Relaxed structures from a DFT study of cyclo[CH(SiI3)CHCHCHCH] adsorbed on Si-terminated MnP-type RhSi(011) (axes b < a < c)

They can include metastable forms and reference structures, such as a clean host or a free molecule. Learned potentials proposed many of the starting structures, and made any amorphous part.

A slab (C5H5I3Rh48Si49), relaxed in rev-vdW-DF2 with the first 48 atoms held:
110
Lattice="13.2151 0 0 -5.5688 11.9845 0 0 0 25" pbc="T T F"
Si 12.645 1.027 6
Si 5.431 1.414 6
Si 7.949 4.023 6
Si 0.735 4.41 6
Si 3.253 7.019 6
Si 9.255 7.406 6
Si -1.443 10.016 6
Si 4.559 10.403 6
Rh 10.353 0.718 6.726
Rh 1.421 2.201 6.726
Rh 5.657 3.714 6.726
Rh 9.94 5.197 6.726
Rh 0.961 6.71 6.726
Rh 5.244 8.194 6.726
Rh -3.735 9.707 6.726
Rh 0.548 11.19 6.726
Rh 3.475 0.243 6.992
Rh 7.711 1.756 6.992
Rh -1.221 3.239 6.992
Rh 3.015 4.752 6.992
Rh 7.298 6.235 6.992
Rh -1.681 7.748 6.992
Rh 2.602 9.231 6.992
Rh 6.838 10.744 6.992
Si 3.701 2.543 7.718
Si 9.702 2.93 7.718
Si -0.995 5.539 7.718
Si 5.006 5.926 7.718
Si 7.524 8.535 7.718
Si 0.31 8.922 7.718
Si 2.828 11.531 7.718
Si -4.386 11.918 7.718
Si 0.161 2.173 8.795
Si 6.162 2.559 8.795
Si 8.68 5.169 8.795
Si 1.466 5.556 8.795
Si 3.984 8.165 8.795
Si -3.23 8.552 8.795
Si -0.712 11.161 8.795
Si 5.289 11.548 8.795
Rh 6.848 0.35 9.521
Rh 11.084 1.863 9.521
Rh 2.152 3.346 9.521
Rh 6.388 4.859 9.521
Rh -2.544 6.343 9.521
Rh 1.692 7.856 9.521
Rh 5.975 9.339 9.521
Rh -3.004 10.852 9.521
Rh 4.227 1.397 9.701
Rh 8.441 2.921 9.725
Rh -0.468 4.391 9.727
Rh 3.747 5.909 9.728
Rh 8.049 7.392 9.735
Rh -0.953 8.915 9.731
Rh 3.353 10.385 9.731
Rh 7.567 11.918 9.738
Si 9.125 0.708 10.473
Si 1.918 1.104 10.478
Si 4.429 3.685 10.509
Si 10.449 4.082 10.475
Si -0.264 6.698 10.472
Si 5.75 7.076 10.486
Si 8.257 9.704 10.508
Si 1.052 10.069 10.476
Si 5.608 0.47 11.639
Si 11.691 0.766 11.653
Si 0.968 3.401 11.701
Si 7.005 3.799 11.667
Si 9.434 6.461 11.666
Si 2.328 6.769 11.659
Si 4.761 9.447 11.666
Si -2.424 9.805 11.695
Rh 3.309 0.177 12.137
Rh 7.723 1.584 12.245
Rh -1.382 3.157 12.234
Rh -1.672 7.576 12.246
Rh 2.443 9.153 12.245
Rh 3.026 4.565 12.255
Rh 7.133 6.164 12.269
Rh 6.844 10.536 12.264
Rh 0.658 1.111 12.486
Rh 5.032 2.625 12.547
Rh 9.239 4.167 12.501
Rh 0.329 5.615 12.483
Rh 4.543 7.168 12.507
Rh 8.85 8.629 12.507
Rh -0.164 10.156 12.5
Rh 4.143 11.622 12.498
Si 9.94 1.951 13.038
Si -1.97 5.341 13.017
Si 0.554 7.931 13.021
Si 1.838 11.326 13.017
Si 5.222 4.949 13.058
Si 6.543 8.345 13.086
Si 2.743 2.319 13.241
Si -4.112 10.931 13.294
H 3.47 0.196 14.444
C 0.752 1.733 14.932
H 0.063 2.579 14.937
H 12.551 0.076 15.1
C 0.37 0.421 15.056
C 2.244 1.904 15.055
C -4.019 11.481 15.166
C 2.763 0.452 15.292
I 5.857 1.768 15.65
H 2.546 2.647 15.811
H -4.11 10.681 15.913
I -0.703 9.945 16.541
Si 4.06 0.291 16.616
I 3.424 0.977 18.891

A slab (C5H5I3Rh48Si49), relaxed in rev-vdW-DF2 with the first 48 atoms held:
110
Lattice="13.2151 0 0 -5.5688 11.9845 0 0 0 25" pbc="T T F"
Si 12.645 1.027 6
Si 5.431 1.414 6
Si 7.949 4.023 6
Si 0.735 4.41 6
Si 3.253 7.019 6
Si 9.255 7.406 6
Si -1.443 10.016 6
Si 4.559 10.403 6
Rh 10.353 0.718 6.726
Rh 1.421 2.201 6.726
Rh 5.657 3.714 6.726
Rh 9.94 5.197 6.726
Rh 0.961 6.71 6.726
Rh 5.244 8.194 6.726
Rh -3.735 9.707 6.726
Rh 0.548 11.19 6.726
Rh 3.475 0.243 6.992
Rh 7.711 1.756 6.992
Rh -1.221 3.239 6.992
Rh 3.015 4.752 6.992
Rh 7.298 6.235 6.992
Rh -1.681 7.748 6.992
Rh 2.602 9.231 6.992
Rh 6.838 10.744 6.992
Si 3.701 2.543 7.718
Si 9.702 2.93 7.718
Si -0.995 5.539 7.718
Si 5.006 5.926 7.718
Si 7.524 8.535 7.718
Si 0.31 8.922 7.718
Si 2.828 11.531 7.718
Si -4.386 11.918 7.718
Si 0.161 2.173 8.795
Si 6.162 2.559 8.795
Si 8.68 5.169 8.795
Si 1.466 5.556 8.795
Si 3.984 8.165 8.795
Si -3.23 8.552 8.795
Si -0.712 11.161 8.795
Si 5.289 11.548 8.795
Rh 6.848 0.35 9.521
Rh 11.084 1.863 9.521
Rh 2.152 3.346 9.521
Rh 6.388 4.859 9.521
Rh -2.544 6.343 9.521
Rh 1.692 7.856 9.521
Rh 5.975 9.339 9.521
Rh -3.004 10.852 9.521
Rh 4.228 1.395 9.727
Rh 8.443 2.913 9.728
Rh -0.47 4.396 9.735
Rh 3.743 5.919 9.731
Rh 8.049 7.389 9.731
Rh -0.952 8.922 9.738
Rh 3.354 10.386 9.701
Rh 7.568 11.909 9.725
Si 9.125 0.69 10.507
Si 1.929 1.086 10.475
Si 4.432 3.702 10.472
Si 10.446 4.08 10.486
Si -0.263 6.708 10.508
Si 5.748 7.072 10.476
Si 8.252 9.696 10.473
Si 1.046 10.092 10.478
Si 4.735 9.457 11.639
Si 5.664 0.405 11.7
Si 11.701 0.802 11.667
Si 0.915 3.465 11.666
Si 7.024 3.773 11.659
Si 9.456 6.45 11.666
Si 2.272 6.808 11.695
Si -2.397 9.754 11.653
Rh 2.436 9.165 12.137
Rh 3.313 0.161 12.234
Rh 3.023 4.579 12.246
Rh 7.138 6.157 12.246
Rh 6.85 10.572 12.245
Rh 7.721 1.569 12.254
Rh -1.386 3.167 12.269
Rh -1.675 7.54 12.264
Rh 0.719 1.17 12.501
Rh 5.024 2.618 12.483
Rh 9.239 4.172 12.507
Rh 0.331 5.632 12.506
Rh 4.532 7.159 12.5
Rh 8.839 8.626 12.498
Rh -0.216 10.1 12.486
Rh 4.158 11.613 12.543
Si 2.725 2.345 13.017
Si 5.249 4.934 13.021
Si 6.533 8.33 13.018
Si -4.149 10.939 13.038
Si 9.918 1.952 13.057
Si -1.976 5.348 13.086
Si 1.87 11.306 13.24
Si 0.584 7.934 13.293
H 2.594 9.185 14.447
C -0.123 10.726 14.926
H -0.811 11.573 14.93
C -0.507 9.413 15.049
H -1.542 9.07 15.091
C 1.368 10.894 15.054
C 0.671 8.488 15.164
C 1.884 9.442 15.293
I 4.981 10.748 15.671
H 1.669 11.637 15.81
H 0.575 7.689 15.912
I 3.974 6.94 16.54
Si 3.176 9.274 16.622
I 2.532 9.951 18.896

A slab (C5H5I3Rh48Si49), relaxed in rev-vdW-DF2 with the first 48 atoms held:
110
Lattice="13.2151 0 0 -5.5688 11.9845 0 0 0 25" pbc="T T F"
Si 12.645 1.027 6
Si 5.431 1.414 6
Si 7.949 4.023 6
Si 0.735 4.41 6
Si 3.253 7.019 6
Si 9.255 7.406 6
Si -1.443 10.016 6
Si 4.559 10.403 6
Rh 10.353 0.718 6.726
Rh 1.421 2.201 6.726
Rh 5.657 3.714 6.726
Rh 9.94 5.197 6.726
Rh 0.961 6.71 6.726
Rh 5.244 8.194 6.726
Rh -3.735 9.707 6.726
Rh 0.548 11.19 6.726
Rh 3.475 0.243 6.992
Rh 7.711 1.756 6.992
Rh -1.221 3.239 6.992
Rh 3.015 4.752 6.992
Rh 7.298 6.235 6.992
Rh -1.681 7.748 6.992
Rh 2.602 9.231 6.992
Rh 6.838 10.744 6.992
Si 3.701 2.543 7.718
Si 9.702 2.93 7.718
Si -0.995 5.539 7.718
Si 5.006 5.926 7.718
Si 7.524 8.535 7.718
Si 0.31 8.922 7.718
Si 2.828 11.531 7.718
Si -4.386 11.918 7.718
Si 0.161 2.173 8.795
Si 6.162 2.559 8.795
Si 8.68 5.169 8.795
Si 1.466 5.556 8.795
Si 3.984 8.165 8.795
Si -3.23 8.552 8.795
Si -0.712 11.161 8.795
Si 5.289 11.548 8.795
Rh 6.848 0.35 9.521
Rh 11.084 1.863 9.521
Rh 2.152 3.346 9.521
Rh 6.388 4.859 9.521
Rh -2.544 6.343 9.521
Rh 1.692 7.856 9.521
Rh 5.975 9.339 9.521
Rh -3.004 10.852 9.521
Rh 4.228 1.395 9.727
Rh 8.443 2.913 9.728
Rh -0.47 4.396 9.735
Rh 3.743 5.919 9.731
Rh 8.049 7.389 9.731
Rh -0.952 8.922 9.738
Rh 3.354 10.386 9.701
Rh 7.568 11.909 9.725
Si 9.125 0.689 10.509
Si 1.929 1.086 10.475
Si 4.432 3.702 10.472
Si 10.446 4.08 10.486
Si -0.263 6.708 10.508
Si 5.748 7.072 10.476
Si 8.252 9.696 10.473
Si 1.046 10.092 10.478
Si 4.735 9.458 11.639
Si 5.664 0.405 11.7
Si 11.701 0.802 11.667
Si 0.915 3.465 11.666
Si 7.024 3.773 11.659
Si 9.457 6.45 11.666
Si 2.272 6.808 11.695
Si -2.397 9.754 11.653
Rh 2.436 9.166 12.137
Rh 3.314 0.161 12.234
Rh 3.023 4.579 12.246
Rh 7.138 6.157 12.245
Rh 6.85 10.572 12.244
Rh 7.721 1.569 12.255
Rh -1.386 3.167 12.269
Rh -1.675 7.54 12.264
Rh 0.72 1.17 12.501
Rh 5.024 2.618 12.483
Rh 9.239 4.172 12.507
Rh 0.331 5.632 12.506
Rh 4.532 7.16 12.5
Rh 8.839 8.626 12.498
Rh -0.215 10.1 12.485
Rh 4.159 11.613 12.547
Si 2.725 2.345 13.017
Si 5.249 4.935 13.021
Si 6.534 8.33 13.017
Si -4.148 10.939 13.038
Si 9.918 1.953 13.058
Si -1.976 5.348 13.086
Si 1.869 11.307 13.241
Si 0.584 7.934 13.294
H 2.595 9.185 14.444
C -0.123 10.722 14.932
H -0.812 11.567 14.936
H -1.539 9.064 15.099
C -0.504 9.409 15.056
C 1.369 10.893 15.055
C 0.675 8.485 15.166
C 1.888 9.441 15.292
I 4.982 10.755 15.647
H 1.671 11.636 15.811
H 0.585 7.684 15.913
I 3.991 6.948 16.539
Si 3.185 9.28 16.616
I 2.551 9.964 18.892

A slab (C5H5I3Rh48Si49), relaxed in rev-vdW-DF2 with the first 48 atoms held:
110
Lattice="13.2151 0 0 -5.5688 11.9845 0 0 0 25" pbc="T T F"
Si 12.645 1.027 6
Si 5.431 1.414 6
Si 7.949 4.023 6
Si 0.735 4.41 6
Si 3.253 7.019 6
Si 9.255 7.406 6
Si -1.443 10.016 6
Si 4.559 10.403 6
Rh 10.353 0.718 6.726
Rh 1.421 2.201 6.726
Rh 5.657 3.714 6.726
Rh 9.94 5.197 6.726
Rh 0.961 6.71 6.726
Rh 5.244 8.194 6.726
Rh -3.735 9.707 6.726
Rh 0.548 11.19 6.726
Rh 3.475 0.243 6.992
Rh 7.711 1.756 6.992
Rh -1.221 3.239 6.992
Rh 3.015 4.752 6.992
Rh 7.298 6.235 6.992
Rh -1.681 7.748 6.992
Rh 2.602 9.231 6.992
Rh 6.838 10.744 6.992
Si 3.701 2.543 7.718
Si 9.702 2.93 7.718
Si -0.995 5.539 7.718
Si 5.006 5.926 7.718
Si 7.524 8.535 7.718
Si 0.31 8.922 7.718
Si 2.828 11.531 7.718
Si -4.386 11.918 7.718
Si 0.161 2.173 8.795
Si 6.162 2.559 8.795
Si 8.68 5.169 8.795
Si 1.466 5.556 8.795
Si 3.984 8.165 8.795
Si -3.23 8.552 8.795
Si -0.712 11.161 8.795
Si 5.289 11.548 8.795
Rh 6.848 0.35 9.521
Rh 11.084 1.863 9.521
Rh 2.152 3.346 9.521
Rh 6.388 4.859 9.521
Rh -2.544 6.343 9.521
Rh 1.692 7.856 9.521
Rh 5.975 9.339 9.521
Rh -3.004 10.852 9.521
Rh 4.217 1.394 9.728
Rh 8.442 2.922 9.731
Rh -0.471 4.391 9.725
Rh 3.748 5.92 9.735
Rh 8.056 7.391 9.739
Rh -0.953 8.916 9.727
Rh 3.354 10.383 9.731
Rh 7.568 11.913 9.701
Si 9.124 0.702 10.476
Si 1.912 1.076 10.508
Si 4.431 3.702 10.486
Si 10.448 4.079 10.473
Si -0.265 6.701 10.475
Si 5.758 7.083 10.508
Si 8.275 9.695 10.478
Si 1.054 10.074 10.472
Si 11.714 0.788 11.639
Si 5.594 0.469 11.659
Si 0.929 3.459 11.667
Si 6.997 3.803 11.666
Si 9.419 6.43 11.653
Si 2.321 6.784 11.666
Si 4.781 9.423 11.696
Si -2.455 9.801 11.699
Rh 6.85 10.565 12.138
Rh 7.708 1.578 12.245
Rh -1.381 3.176 12.244
Rh -1.686 7.567 12.234
Rh 2.443 9.166 12.246
Rh 3.302 0.173 12.254
Rh 3.021 4.572 12.269
Rh 7.108 6.152 12.263
Rh 0.697 1.175 12.547
Rh 5.023 2.646 12.507
Rh 9.23 4.16 12.498
Rh 0.322 5.64 12.5
Rh 4.532 7.168 12.507
Rh 8.814 8.555 12.486
Rh -0.179 10.154 12.482
Rh 4.147 11.621 12.501
Si 9.933 1.945 13.017
Si -1.983 5.342 13.038
Si 0.542 7.954 13.017
Si 1.827 11.334 13.021
Si 2.725 2.326 13.057
Si 5.247 4.955 13.086
Si -4.184 10.954 13.24
Si 6.514 8.366 13.294
H 6.806 10.712 14.445
H -2.809 8.634 14.926
C -3.867 8.9 14.923
C 8.32 7.998 15.045
H 8.445 6.915 15.086
C -4.343 10.323 15.053
C 6.984 8.676 15.164
C 7.337 10.178 15.292
I -0.422 1.555 15.651
H -3.796 10.908 15.81
H 6.302 8.251 15.914
I 4.186 11.034 16.522
Si 6.64 11.286 16.615
I 7.513 10.999 18.895
